Relaxed structures from a DFT study of an O vacancy in amorphous In-Ga-Zn oxide (In:Ga:Zn = 2:1:2)

They can include metastable forms and reference structures, such as a clean host or a free molecule. Learned potentials proposed many of the starting structures, and made any amorphous part.

A periodic cell (Ga14In28O90Zn28, charge +2), relaxed in r2SCAN:
160
Lattice="12.7228 0 0 0 12.7228 0 0 0 12.7228" pbc="T T T"
Zn 5.842 5.604 0.106
Ga 4.714 10.729 0.131
In 7.878 3.422 0.28
Zn 0.869 6.742 0.275
Ga 2.184 12.518 0.404
O 3.251 3.697 0.511
O 5.365 1.082 0.586
O 12.388 2.442 0.621
O 7.768 9.032 0.636
Zn 9.052 0.832 0.717
Ga 1.492 2.778 0.712
In 8.575 6.935 0.654
O 7.909 12.027 0.839
O 3.016 10.935 0.852
Ga 11.478 12.19 0.943
O 9.102 4.945 1.076
Zn 1.182 9.844 1.05
O 10.525 10.54 1.091
O 12.433 8.107 1.159
O 0.542 11.88 1.25
O 6.151 4.123 1.35
Ga 8.65 10.481 1.391
O 2.316 1.255 1.482
O 6.453 6.751 1.559
O 2.349 6.853 1.638
In 4.656 2.694 1.751
O 7.917 1.98 1.905
Zn 2.908 5.088 1.941
O 5.456 10.896 1.895
O 10.517 0.586 2.014
In 5.942 8.742 2.036
In 6.425 0.157 2.139
Zn 11.508 2.311 2.282
O 1.407 3.871 2.33
O 9.672 7.47 2.403
Ga 11.515 7.804 2.711
Zn 1.099 0.176 2.931
O 1.714 9.513 2.869
Zn 3.577 10.726 2.913
In 9.841 5.294 3.019
Ga 2.586 7.905 3.098
O 8.723 10.308 3.249
O 4.228 4.739 3.337
In 6.202 5.614 3.324
O 4.974 1.453 3.396
O 11.761 6.134 3.405
O 4.227 8.755 3.401
O 10.425 3.345 3.537
O 0.101 1.717 3.721
Zn 10.599 10.853 3.663
In 8.743 2.025 3.822
O 6.822 8.004 3.807
Zn 8.68 8.355 3.876
O 11.695 9.166 3.94
O 12.23 11.859 3.94
O 2.586 12.056 3.932
O 7.416 0.303 4.033
Ga 1.224 3.178 3.983
O 8.054 5.141 4.13
Zn 0.819 10.474 4.281
Zn 3.412 0.966 4.598
O 2.155 7.01 4.697
Zn 0.219 6.136 4.904
Zn 3.465 5.415 5.024
Zn 6.08 1.491 5.07
In 7.849 11.338 5.139
O 2.414 2.514 5.21
O 0.297 4.234 5.23
O 5.915 10.621 5.243
In 11.876 0.666 5.313
In 5.487 8.478 5.312
O 5.288 6.206 5.377
O 9.98 1.462 5.474
O 7.508 2.717 5.538
Zn 11.168 3.456 5.456
O 9.481 7.732 5.483
O 9.839 10.865 5.583
In 11.119 8.874 5.947
Zn 8.279 4.512 5.956
O 1.164 10.17 6.135
O 4.693 0.692 6.197
O 12.623 7.416 6.348
In 1.956 8.304 6.439
O 10.072 4.527 6.57
O 3.941 9.115 6.714
In 4.659 11.317 6.744
O 2.767 5.013 6.824
Zn 8.572 1.694 6.91
Zn 8.359 7.236 6.868
O 12.177 2.327 7.024
In 1.344 3.415 6.997
O 6.687 8.323 7.09
O 12.1 12.414 7.112
O 7.971 12.553 7.051
In 5.618 5.312 7.224
In 10.063 11.616 7.534
O 7.636 5.601 7.74
In 1.203 11.554 7.724
O 11.133 9.783 7.773
In 4.287 1.672 8.09
O 5.417 3.477 8.068
Zn 12.607 6.683 8.137
O 3.227 11.974 8.189
O 2.294 2.154 8.393
O 12.584 4.792 8.408
O 1.788 7.412 8.366
Ga 11.91 1.235 8.543
In 10.49 4.028 8.518
Ga 2.864 5.888 8.473
O 4.573 6.507 8.521
Zn 7.677 9.3 8.497
O 5.781 10.828 8.501
O 8.72 2.704 8.606
In 4.995 8.54 8.584
O 9.191 7.9 8.694
Ga 7.169 12.153 8.794
O 8.617 10.844 8.924
O 6.043 0.946 9.015
O 10.35 0.344 9.084
Zn 6.846 2.938 9.242
Ga 10.653 8.9 9.275
O 0.744 10.321 9.274
O 0.612 0.409 9.367
O 2.415 4.754 9.789
In 8.037 6.457 9.757
O 11.918 7.592 9.783
Zn 4.06 11.102 9.799
O 11.616 2.693 9.9
O 6.695 8.264 9.863
O 9.848 5.332 10.03
O 3.628 9.174 10.06
Ga 2.102 1.38 10.207
Zn 9.061 1.598 10.193
In 1.487 8.679 10.177
In 0.484 4.199 10.36
O 3.967 1.911 10.469
O 7.877 0.038 10.554
Zn 9.516 11.683 10.597
O 10.693 10.151 10.659
In 0.11 11.599 10.797
Ga 11.066 6.329 10.986
O 6.691 2.963 11.212
In 3.753 3.91 11.156
In 5.835 0.935 11.265
O 2.039 12.548 11.335
O 1.526 2.726 11.426
O 5.046 11.664 11.351
O 4.53 5.782 11.544
O 1.971 7.327 11.569
O 7.369 6.438 11.721
Zn 3.829 7.585 11.713
Zn 6.675 8.453 11.73
Zn 11.374 2.02 11.788
O 12.45 5.486 11.826
O 11.309 12.645 11.854
O 9.407 2.156 12.045
O 10.089 7.519 11.978
O 0.507 9.854 11.958
In 11.283 9.143 12.422
O 5.006 8.86 12.717

A periodic cell (Ga14In28O90Zn28, charge +2), relaxed in HSE06:
160
Lattice="12.7228 0 0 0 12.7228 0 0 0 12.7228" pbc="T T T"
Zn 5.865 5.594 0.094
Ga 4.705 10.737 0.134
In 7.913 3.403 0.281
Zn 0.85 6.75 0.277
Ga 2.163 12.511 0.417
O 3.26 3.671 0.543
O 5.392 1.076 0.584
O 12.394 2.48 0.623
O 7.756 9.03 0.648
Zn 9.057 0.818 0.735
Ga 1.496 2.776 0.739
In 8.571 6.938 0.651
O 3.008 10.936 0.848
O 7.912 12.017 0.858
Ga 11.477 12.166 0.926
O 9.101 4.955 1.063
Zn 1.162 9.841 1.053
O 10.511 10.534 1.057
O 12.413 8.125 1.158
O 6.183 4.107 1.302
O 0.532 11.864 1.263
Ga 8.651 10.471 1.401
O 2.283 1.241 1.49
O 2.339 6.838 1.645
O 6.446 6.757 1.559
In 4.716 2.698 1.727
O 7.937 1.979 1.916
O 5.451 10.896 1.89
O 10.541 0.571 1.998
Zn 2.925 5.079 1.963
In 5.929 8.743 2.028
In 6.432 0.149 2.136
Zn 11.511 2.297 2.283
O 1.416 3.871 2.348
O 9.656 7.463 2.399
Ga 11.492 7.81 2.704
Zn 1.086 0.166 2.942
O 1.703 9.503 2.875
Zn 3.558 10.72 2.905
In 9.835 5.286 2.999
Ga 2.584 7.903 3.092
O 4.269 4.797 3.342
In 6.212 5.678 3.35
O 8.723 10.303 3.254
O 4.993 1.474 3.379
O 11.736 6.146 3.407
O 4.223 8.754 3.389
O 10.413 3.348 3.531
O 0.095 1.713 3.733
Zn 10.588 10.854 3.71
In 8.759 2.006 3.824
O 6.793 8.006 3.805
Zn 8.662 8.348 3.87
O 2.591 12.063 3.924
O 7.419 0.294 4.022
Ga 1.22 3.167 3.986
O 11.67 9.154 3.954
O 12.227 11.855 3.974
O 8.057 5.178 4.12
Zn 0.809 10.463 4.293
Zn 3.435 0.966 4.581
O 2.159 7.018 4.699
Zn 0.22 6.13 4.891
Zn 3.485 5.444 5.036
Zn 6.092 1.498 5.06
O 2.416 2.505 5.2
O 0.304 4.228 5.23
In 7.837 11.356 5.154
In 11.903 0.666 5.336
In 5.481 8.489 5.319
O 5.921 10.619 5.268
O 5.302 6.218 5.414
O 10.01 1.453 5.46
O 7.539 2.711 5.511
Zn 11.178 3.452 5.457
O 9.446 7.728 5.491
O 9.801 10.857 5.599
Zn 8.296 4.511 5.928
In 11.094 8.826 5.944
O 1.213 10.17 6.136
O 4.705 0.69 6.194
O 12.623 7.411 6.341
In 1.954 8.299 6.437
O 10.068 4.483 6.589
O 3.941 9.096 6.712
O 2.752 5.002 6.824
In 4.668 11.316 6.753
Zn 8.604 1.7 6.9
Zn 8.331 7.264 6.894
O 12.231 2.288 7.006
In 1.37 3.383 6.973
O 7.965 12.574 7.041
O 6.657 8.33 7.103
O 12.119 12.39 7.114
In 5.63 5.323 7.247
In 10.085 11.602 7.526
O 11.126 9.756 7.747
In 1.214 11.536 7.724
O 7.632 5.613 7.762
O 5.448 3.465 8.015
In 4.307 1.685 8.07
Zn 12.603 6.677 8.136
O 3.23 11.952 8.167
O 2.334 2.169 8.396
O 12.546 4.789 8.421
O 1.785 7.413 8.357
Ga 11.924 1.229 8.543
In 10.467 4.034 8.542
Ga 2.844 5.878 8.465
O 4.554 6.484 8.531
Zn 7.632 9.324 8.527
O 5.801 10.84 8.494
O 8.731 2.697 8.609
In 4.973 8.509 8.575
O 9.161 7.92 8.707
Ga 7.181 12.175 8.776
O 8.623 10.854 8.884
O 6.022 0.943 9.021
O 10.36 0.339 9.058
Zn 6.845 2.931 9.231
Ga 10.64 8.9 9.262
O 0.737 10.328 9.28
O 0.637 0.421 9.36
O 2.379 4.781 9.801
In 8.031 6.476 9.76
O 11.891 7.589 9.768
Zn 4.107 11.096 9.781
O 11.615 2.686 9.893
O 6.662 8.259 9.867
O 9.829 5.346 10.033
O 3.625 9.186 10.022
Ga 2.119 1.399 10.212
Zn 9.044 1.604 10.212
In 1.51 8.699 10.162
In 0.457 4.199 10.353
O 7.878 0.03 10.531
O 3.975 1.948 10.491
O 10.667 10.134 10.646
Zn 9.519 11.677 10.551
In 0.141 11.618 10.795
Ga 11.056 6.339 10.978
O 6.783 2.908 11.2
In 3.67 3.919 11.185
In 5.833 0.945 11.26
O 1.538 2.758 11.424
O 5.037 11.68 11.361
O 2.025 12.582 11.353
O 4.496 5.757 11.585
O 1.952 7.392 11.591
O 7.371 6.458 11.716
Zn 6.664 8.459 11.736
Zn 11.389 2.006 11.798
O 12.444 5.497 11.803
Zn 3.808 7.556 11.771
O 11.344 12.639 11.846
O 10.097 7.518 11.994
O 0.486 9.876 11.954
O 9.431 2.137 12.062
In 11.28 9.15 12.399
O 4.994 8.869 12.718

A periodic cell (Ga14In28O90Zn28, charge +2), relaxed in r2SCAN:
160
Lattice="12.7228 0 0 0 12.7228 0 0 0 12.7228" pbc="T T T"
O 5.015 8.864 0
Zn 5.838 5.614 0.119
Ga 4.73 10.733 0.118
In 7.865 3.435 0.275
Zn 0.882 6.753 0.268
Ga 2.2 12.517 0.38
O 3.235 3.702 0.548
O 5.352 1.103 0.591
O 7.773 9.034 0.64
O 12.397 2.418 0.656
Ga 1.498 2.762 0.746
In 8.581 6.935 0.658
Zn 9.054 0.847 0.75
O 3.032 10.936 0.836
O 7.905 12.041 0.849
Zn 1.186 9.85 1.037
Ga 11.491 12.199 0.954
O 9.104 4.947 1.065
O 12.439 8.115 1.149
O 10.527 10.536 1.139
O 0.56 11.88 1.198
O 6.147 4.137 1.362
Ga 8.631 10.491 1.394
O 2.319 1.229 1.497
O 6.461 6.758 1.564
O 2.346 6.824 1.65
In 4.656 2.714 1.78
O 7.892 1.999 1.903
O 5.466 10.901 1.893
O 10.516 0.569 2.037
Zn 2.863 5.059 2.012
In 5.954 8.744 2.043
In 6.414 0.178 2.142
Zn 11.507 2.296 2.31
O 1.404 3.799 2.4
O 9.681 7.452 2.419
Ga 11.539 7.752 2.696
O 1.749 9.502 2.842
Zn 1.104 0.193 2.908
Zn 3.595 10.722 2.882
In 9.849 5.277 3.004
Ga 2.605 7.892 3.098
In 6.198 5.638 3.342
O 8.71 10.296 3.258
O 4.944 1.447 3.41
O 4.233 4.729 3.366
O 11.78 6.092 3.397
O 4.245 8.754 3.407
O 10.406 3.34 3.512
Zn 10.646 10.713 3.485
O 0.031 1.639 3.787
In 8.672 2.129 3.831
O 6.831 7.982 3.814
O 12.281 11.75 3.754
Zn 8.691 8.335 3.888
O 11.718 9.104 3.918
O 2.579 12.019 3.947
O 7.412 0.354 4.035
Ga 1.164 3.098 4.049
O 8.06 5.136 4.125
Zn 0.956 10.516 4.272
Zn 3.384 0.955 4.629
O 2.155 7.007 4.697
Zn 0.208 6.093 4.925
In 11.586 0.37 5.133
Zn 6.056 1.509 5.078
Zn 3.459 5.404 5.054
In 7.926 11.391 5.105
O 2.377 2.478 5.27
O 0.251 4.192 5.263
In 5.511 8.5 5.323
O 5.998 10.636 5.273
O 5.277 6.224 5.387
O 9.966 1.584 5.483
Zn 11.128 3.37 5.493
O 10.017 11.237 5.463
O 7.464 2.763 5.562
O 9.467 8.023 5.58
In 11.275 8.95 5.945
Zn 8.287 4.556 5.978
O 0.999 10.121 6.146
O 4.686 0.705 6.21
O 12.64 7.391 6.358
In 1.965 8.304 6.434
O 10.088 4.61 6.533
O 3.928 9.157 6.687
In 4.692 11.336 6.746
O 2.718 5.021 6.838
Zn 8.54 1.736 6.923
Zn 8.399 7.295 6.903
In 1.278 3.433 7.049
O 6.659 8.326 7.121
O 7.991 12.577 7.056
O 12.114 12.55 7.066
In 5.633 5.357 7.24
O 12.009 2.547 7.261
In 10.047 11.676 7.556
O 7.652 5.647 7.731
In 1.166 11.593 7.704
O 11.078 9.849 7.76
In 4.279 1.717 8.09
O 5.417 3.514 8.071
Zn 12.615 6.738 8.174
O 3.202 11.961 8.155
O 2.278 2.164 8.406
O 1.805 7.448 8.375
In 10.575 4.025 8.463
O 12.628 4.87 8.481
Ga 2.84 5.889 8.49
O 4.546 6.526 8.521
Zn 7.651 9.325 8.526
O 5.78 10.853 8.515
Ga 11.892 1.273 8.588
O 8.734 2.738 8.608
In 4.975 8.555 8.589
O 9.182 7.94 8.729
Ga 7.167 12.18 8.804
O 8.607 10.87 8.933
O 6.041 0.974 9.001
O 10.354 0.354 9.127
Zn 6.851 2.96 9.237
Ga 10.639 8.95 9.278
O 0.709 10.345 9.254
O 0.596 0.423 9.377
O 2.417 4.763 9.821
In 8.062 6.458 9.764
O 11.913 7.656 9.796
Zn 4.043 11.139 9.792
O 6.678 8.258 9.871
O 11.618 2.72 9.996
O 9.884 5.347 9.986
O 3.624 9.215 10.059
Ga 2.098 1.392 10.212
Zn 9.061 1.648 10.207
In 1.494 8.724 10.175
In 0.484 4.205 10.411
O 3.968 1.922 10.466
O 7.868 0.078 10.558
Zn 9.512 11.727 10.618
O 10.674 10.181 10.677
In 0.096 11.618 10.799
Ga 11.071 6.35 10.968
O 6.684 2.982 11.209
In 3.744 3.911 11.187
In 5.833 0.957 11.266
O 5.053 11.682 11.345
O 2.058 12.542 11.311
O 1.545 2.724 11.458
O 4.526 5.786 11.561
O 1.976 7.372 11.572
O 7.377 6.432 11.725
Zn 3.83 7.585 11.731
Zn 6.677 8.442 11.733
Zn 11.364 2.036 11.83
O 12.448 5.523 11.843
O 0.498 9.867 11.947
O 11.288 12.648 11.872
O 10.089 7.525 11.981
O 9.393 2.164 12.072
In 11.279 9.152 12.422

A periodic cell (Ga14In28O90Zn28, charge +2), relaxed in HSE06:
160
Lattice="12.7228 0 0 0 12.7228 0 0 0 12.7228" pbc="T T T"
Zn 5.91 5.545 0.112
O 4.932 8.835 0.067
Ga 4.709 10.723 0.119
Zn 0.756 6.753 0.201
In 7.917 3.404 0.28
Ga 2.171 12.513 0.396
O 5.397 1.11 0.593
O 3.239 3.649 0.601
In 8.561 6.959 0.638
O 7.73 9.029 0.647
O 12.401 2.462 0.661
Zn 9.074 0.818 0.754
Ga 1.495 2.76 0.783
O 3.022 10.945 0.843
O 7.922 12.02 0.859
Ga 11.489 12.155 0.932
O 9.091 4.971 1.036
Zn 1.169 9.856 1.042
O 12.42 8.106 1.147
O 10.519 10.507 1.097
O 0.548 11.86 1.221
O 6.207 4.104 1.37
Ga 8.635 10.462 1.391
O 2.277 1.213 1.517
O 2.518 6.872 1.535
O 6.445 6.762 1.56
In 4.719 2.712 1.769
O 7.933 1.984 1.902
O 5.465 10.911 1.88
O 10.546 0.538 2.021
Zn 2.886 5.054 2.018
In 6.436 0.163 2.128
In 5.969 8.759 2.052
Zn 11.502 2.275 2.308
O 1.4 3.84 2.417
O 9.658 7.451 2.402
Ga 11.503 7.766 2.689
O 1.732 9.471 2.841
Zn 1.09 0.18 2.922
Zn 3.6 10.731 2.877
In 9.836 5.276 2.968
Ga 2.644 7.898 3.069
O 8.713 10.293 3.257
O 4.96 1.46 3.396
O 4.262 4.786 3.366
In 6.21 5.68 3.354
O 11.752 6.109 3.388
O 4.256 8.78 3.4
O 10.392 3.351 3.489
Zn 10.636 10.733 3.544
O 0.031 1.647 3.79
In 8.697 2.109 3.824
O 6.813 7.985 3.82
O 12.289 11.746 3.804
Zn 8.681 8.331 3.883
O 11.681 9.097 3.929
O 2.585 12.019 3.944
O 7.417 0.352 4.014
Ga 1.164 3.1 4.047
O 8.068 5.19 4.113
Zn 0.982 10.516 4.285
Zn 3.407 0.956 4.619
O 2.162 7.007 4.65
Zn 0.201 6.085 4.903
Zn 6.075 1.528 5.06
Zn 3.475 5.434 5.064
In 7.918 11.418 5.112
In 11.63 0.388 5.164
O 2.372 2.469 5.261
O 0.258 4.191 5.259
In 5.514 8.513 5.331
O 6.011 10.641 5.283
O 5.288 6.232 5.414
O 10.002 1.583 5.458
O 7.502 2.77 5.522
Zn 11.137 3.374 5.484
O 9.982 11.263 5.467
O 9.449 7.987 5.575
In 11.255 8.872 5.94
Zn 8.302 4.58 5.95
O 4.713 0.713 6.195
O 1.07 10.115 6.152
O 12.666 7.377 6.351
In 1.977 8.287 6.422
O 10.087 4.573 6.547
O 3.933 9.136 6.664
In 4.708 11.34 6.739
O 2.699 5.024 6.842
Zn 8.578 1.76 6.903
Zn 8.352 7.354 6.926
In 1.291 3.415 7.034
O 8.002 12.616 7.043
O 6.624 8.354 7.137
O 12.146 12.522 7.068
O 12.053 2.52 7.246
In 5.634 5.351 7.248
In 10.071 11.664 7.541
O 7.636 5.666 7.724
O 11.066 9.817 7.72
In 1.194 11.566 7.71
O 5.443 3.492 8.02
In 4.287 1.716 8.064
O 3.219 12.014 8.099
Zn 12.637 6.741 8.189
O 2.315 2.205 8.424
O 1.822 7.453 8.374
In 10.566 4.02 8.469
O 12.602 4.866 8.485
Ga 2.831 5.877 8.498
O 4.543 6.485 8.539
O 5.823 10.905 8.487
Ga 11.915 1.263 8.583
O 8.745 2.732 8.607
In 4.934 8.511 8.585
Zn 7.58 9.372 8.58
O 9.129 7.974 8.741
Ga 7.192 12.228 8.774
O 8.619 10.889 8.89
O 6.016 0.984 9.016
O 10.376 0.343 9.101
Zn 6.849 2.949 9.229
Ga 10.62 8.948 9.254
O 0.699 10.339 9.258
O 0.629 0.431 9.368
In 8.035 6.479 9.745
Zn 4.134 11.22 9.741
O 11.851 7.63 9.768
O 2.389 4.796 9.855
O 6.624 8.249 9.87
O 3.608 9.373 9.893
O 11.621 2.711 9.985
O 9.832 5.345 9.966
Ga 2.111 1.409 10.22
Zn 9.068 1.655 10.214
In 1.622 8.778 10.169
In 0.462 4.196 10.394
O 7.877 0.086 10.53
O 3.973 1.944 10.504
Zn 9.511 11.715 10.569
O 10.656 10.164 10.655
In 0.12 11.624 10.787
Ga 11.023 6.346 10.932
O 6.767 2.949 11.209
In 3.659 3.897 11.232
In 5.846 0.968 11.27
O 2.033 12.576 11.335
O 5.062 11.695 11.37
O 1.553 2.755 11.463
O 1.924 7.423 11.596
O 4.44 5.725 11.734
O 7.355 6.439 11.704
Zn 6.513 8.354 11.736
Zn 11.389 2.019 11.835
O 12.392 5.501 11.804
O 0.488 9.884 11.946
O 11.329 12.637 11.863
O 10.093 7.519 11.993
O 9.427 2.139 12.082
Zn 3.619 7.345 12.387
In 11.285 9.148 12.381

A periodic cell (Ga14In28O90Zn28), relaxed in r2SCAN:
160
Lattice="12.7228 0 0 0 12.7228 0 0 0 12.7228" pbc="T T T"
Zn 5.893 5.852 0.039
O 5.022 8.901 0.116
In 8.104 3.577 0.219
Ga 4.716 10.76 0.203
Zn 0.965 6.669 0.309
Zn 8.92 0.836 0.431
Ga 1.914 12.425 0.374
O 5.344 0.988 0.516
O 12.553 2.458 0.533
O 3.328 3.695 0.631
O 6.142 4.029 0.592
Ga 1.656 2.69 0.737
In 8.609 7.011 0.675
O 7.77 9.041 0.699
Zn 1.377 9.53 0.69
O 2.943 10.914 0.695
O 7.887 11.999 0.957
Ga 11.402 12.185 1.047
O 9.184 5.069 1.125
O 12.44 8.105 1.106
O 10.485 10.515 1.248
O 0.438 11.829 1.37
O 2.326 1.115 1.47
Ga 8.627 10.475 1.49
In 4.924 2.722 1.616
O 2.309 6.718 1.728
O 6.522 6.715 1.657
O 7.824 2.045 1.79
O 10.396 0.706 1.968
O 5.363 10.908 1.991
In 6.382 0.145 2.139
Zn 2.986 5.008 2.091
In 5.932 8.738 2.079
Zn 11.58 2.325 2.156
O 1.463 3.796 2.367
O 9.658 7.505 2.464
Ga 11.519 7.773 2.644
O 1.759 9.483 2.725
Zn 3.506 10.697 2.897
Zn 1.162 0.089 2.966
In 9.844 5.315 3.087
Ga 2.576 7.863 3.102
O 8.627 10.243 3.334
O 5.051 1.569 3.357
O 10.45 3.341 3.405
O 4.399 4.837 3.411
O 11.785 6.112 3.358
O 4.223 8.674 3.428
In 8.85 1.878 3.611
In 6.249 5.891 3.582
O 0.116 1.644 3.689
Zn 10.511 10.768 3.74
O 6.822 8.069 3.898
O 11.62 9.077 3.925
O 12.165 11.763 3.877
O 7.417 0.283 3.984
Ga 1.216 3.111 3.998
Zn 8.724 8.298 4.026
O 2.699 12.086 3.981
Zn 0.612 10.226 4.071
O 8.1 5.292 4.242
Zn 3.504 1.067 4.546
O 2.092 6.957 4.682
Zn 0.163 6.05 4.909
Zn 6.157 1.54 5.09
Zn 3.495 5.463 5.078
In 7.735 11.284 5.098
In 11.878 0.561 5.242
O 2.45 2.543 5.223
O 0.28 4.158 5.229
O 10.055 1.473 5.325
Zn 11.138 3.355 5.34
O 5.724 10.705 5.26
O 7.651 2.71 5.42
In 5.457 8.59 5.397
O 5.265 6.349 5.497
O 9.764 10.834 5.618
O 9.517 7.77 5.655
Zn 8.348 4.486 6.015
In 11.252 8.867 6.033
O 0.657 9.852 5.997
O 4.719 0.798 6.229
O 12.562 7.219 6.429
In 1.833 8.194 6.447
O 10.189 4.53 6.497
In 4.073 11.407 6.485
O 3.773 9.021 6.666
Zn 8.674 1.7 6.797
O 2.765 5.101 6.867
O 7.947 12.564 6.851
O 12.19 2.3 7.043
In 1.394 3.411 7.003
O 12.006 12.307 7.014
Zn 8.378 7.331 7.065
O 6.688 8.443 7.193
In 5.676 5.449 7.314
In 1.266 11.469 7.445
In 9.982 11.527 7.589
O 7.719 5.566 7.734
O 5.559 3.479 7.801
O 10.746 9.599 7.89
In 4.399 1.734 8.174
O 5.327 11.05 8.227
Zn 12.621 6.617 8.256
Ga 6.865 12.127 8.32
In 10.816 3.866 8.364
O 0.088 4.713 8.41
Ga 11.936 1.1 8.464
O 9.356 2.35 8.463
O 2.442 2.461 8.547
Ga 2.876 5.952 8.525
O 1.753 7.456 8.459
In 4.878 8.709 8.54
O 4.584 6.608 8.597
Zn 7.699 9.272 8.809
O 0.789 0.333 9.02
O 6.337 1.012 9.018
O 8.979 7.748 9.031
O 8.284 11.09 8.987
O 0.597 10.344 9.061
O 10.736 12.585 9.287
Zn 6.526 3.185 9.422
Ga 10.488 8.766 9.468
O 3.696 0.329 9.654
O 11.894 2.513 9.92
O 10.294 5.243 9.924
In 8.278 5.876 9.912
O 11.961 7.634 9.851
Zn 4.091 11.187 9.911
O 2.446 5.052 10.011
O 6.316 8.849 9.997
O 3.464 9.329 10.037
Ga 2.107 1.186 10.081
In 1.346 8.83 10.191
Zn 8.907 2.113 10.312
In 0.68 4.009 10.357
In 12.49 11.676 10.513
O 5.015 2.662 10.578
O 7.797 3.902 10.619
Zn 9.315 11.867 10.629
O 10.264 10.072 10.766
Ga 11.291 6.272 11.065
O 8.046 0.54 11.174
In 5.855 0.775 11.201
In 3.785 4.111 11.314
O 1.953 2.658 11.376
O 5.319 11.487 11.409
O 1.494 12.652 11.388
Zn 3.809 7.858 11.65
O 4.394 6.06 11.705
O 7.42 6.676 11.672
Zn 11.485 1.891 11.768
O 0.02 5.456 11.798
Zn 6.716 8.617 11.753
O 0.244 10.039 11.805
O 10.235 7.395 12.049
O 1.935 8.04 12.026
O 11.144 12.615 11.968
O 9.647 2.424 12.146
In 11.192 9.208 12.465

A periodic cell (Ga14In28O90Zn28), relaxed in HSE06:
160
Lattice="12.7228 0 0 0 12.7228 0 0 0 12.7228" pbc="T T T"
Zn 5.915 5.821 0.042
O 5.017 8.895 0.119
Ga 4.709 10.75 0.204
In 8.132 3.573 0.251
Zn 0.943 6.683 0.312
Zn 8.931 0.83 0.447
Ga 1.914 12.414 0.359
O 5.388 0.979 0.528
O 12.557 2.482 0.538
O 3.341 3.67 0.639
O 6.193 4.032 0.671
In 8.605 7.02 0.671
O 7.762 9.04 0.709
Zn 1.349 9.544 0.693
O 2.938 10.907 0.69
Ga 1.656 2.685 0.751
O 7.891 11.992 0.968
Ga 11.407 12.158 1.012
O 9.191 5.089 1.118
O 12.419 8.118 1.104
O 10.477 10.502 1.206
O 0.44 11.81 1.349
O 2.313 1.1 1.452
Ga 8.63 10.468 1.493
In 4.942 2.699 1.59
O 2.299 6.708 1.729
O 6.522 6.728 1.658
O 7.863 2.042 1.804
O 10.422 0.681 1.932
O 5.362 10.903 1.984
In 6.395 0.13 2.144
Zn 2.997 5 2.093
In 5.925 8.735 2.079
Zn 11.568 2.305 2.155
O 1.489 3.776 2.382
O 9.648 7.508 2.46
Ga 11.501 7.785 2.641
O 1.749 9.471 2.73
Zn 1.149 0.082 2.948
Zn 3.495 10.691 2.89
In 9.843 5.319 3.072
Ga 2.579 7.86 3.094
O 5.056 1.579 3.344
O 8.63 10.255 3.337
O 10.435 3.349 3.397
O 4.397 4.902 3.428
O 11.764 6.13 3.365
O 4.221 8.674 3.417
In 8.829 1.911 3.639
In 6.25 5.908 3.582
O 0.107 1.637 3.691
Zn 10.503 10.769 3.772
O 6.805 8.076 3.901
O 11.602 9.073 3.939
O 12.163 11.758 3.876
O 7.415 0.29 3.978
Ga 1.215 3.093 4.006
Zn 8.713 8.303 4.022
O 2.688 12.089 3.959
Zn 0.604 10.216 4.082
O 8.1 5.296 4.22
Zn 3.506 1.056 4.539
O 2.095 6.977 4.685
Zn 0.177 6.045 4.894
Zn 6.156 1.544 5.081
Zn 3.509 5.506 5.097
In 7.724 11.309 5.106
In 11.869 0.552 5.227
O 2.431 2.514 5.232
O 0.288 4.154 5.223
O 10.065 1.48 5.31
Zn 11.145 3.358 5.336
O 5.732 10.7 5.28
O 7.655 2.718 5.421
In 5.464 8.592 5.411
O 5.295 6.349 5.522
O 9.732 10.87 5.628
O 9.495 7.792 5.666
Zn 8.358 4.508 6
In 11.259 8.821 6.032
O 0.665 9.835 6.004
O 4.72 0.795 6.225
O 12.574 7.208 6.426
O 10.19 4.514 6.504
In 1.84 8.194 6.451
In 4.087 11.401 6.508
O 3.782 8.999 6.675
Zn 8.692 1.706 6.799
O 7.917 12.598 6.836
O 2.751 5.104 6.869
In 1.397 3.405 6.999
O 12.028 12.313 6.992
O 12.195 2.306 7.051
Zn 8.357 7.351 7.081
O 6.671 8.45 7.21
In 5.676 5.448 7.334
In 1.27 11.464 7.439
In 10.011 11.51 7.584
O 7.709 5.571 7.739
O 5.516 3.496 7.847
O 10.752 9.582 7.868
In 4.395 1.723 8.149
O 5.346 11.068 8.222
Zn 12.631 6.611 8.256
Ga 6.872 12.154 8.311
In 10.827 3.861 8.361
O 0.088 4.707 8.419
Ga 11.943 1.107 8.463
O 9.386 2.343 8.469
O 2.452 2.462 8.53
Ga 2.871 5.943 8.526
O 1.757 7.455 8.457
O 4.576 6.599 8.602
In 4.869 8.691 8.553
Zn 7.678 9.293 8.824
O 8.297 11.107 8.948
O 0.792 0.336 9.013
O 6.325 1.022 9.037
O 8.959 7.756 9.039
O 0.608 10.352 9.059
O 10.757 12.569 9.261
Zn 6.479 3.189 9.47
Ga 10.48 8.761 9.45
O 3.686 0.334 9.609
O 11.945 7.631 9.838
O 11.905 2.515 9.924
O 10.291 5.247 9.907
In 8.286 5.868 9.909
Zn 4.115 11.195 9.896
O 2.445 5.04 10.009
O 6.292 8.896 10.007
O 3.457 9.341 10.016
Ga 2.113 1.193 10.062
In 1.366 8.846 10.181
Zn 8.902 2.132 10.316
In 0.675 4.012 10.36
In 12.519 11.685 10.502
O 7.793 3.912 10.622
Zn 9.331 11.869 10.603
O 5.028 2.654 10.67
O 10.238 10.05 10.751
Ga 11.284 6.275 11.05
O 8.059 0.536 11.171
In 5.885 0.768 11.217
In 3.757 4.095 11.319
O 1.948 2.662 11.366
O 5.291 11.511 11.424
O 1.514 12.652 11.374
O 4.394 6.024 11.732
O 7.427 6.676 11.664
Zn 3.788 7.816 11.709
Zn 11.489 1.897 11.778
O 0.011 5.463 11.781
Zn 6.706 8.597 11.753
O 0.23 10.036 11.784
O 11.173 12.61 11.939
O 1.918 8.044 12.013
O 10.239 7.387 12.054
O 9.643 2.426 12.151
In 11.184 9.203 12.434
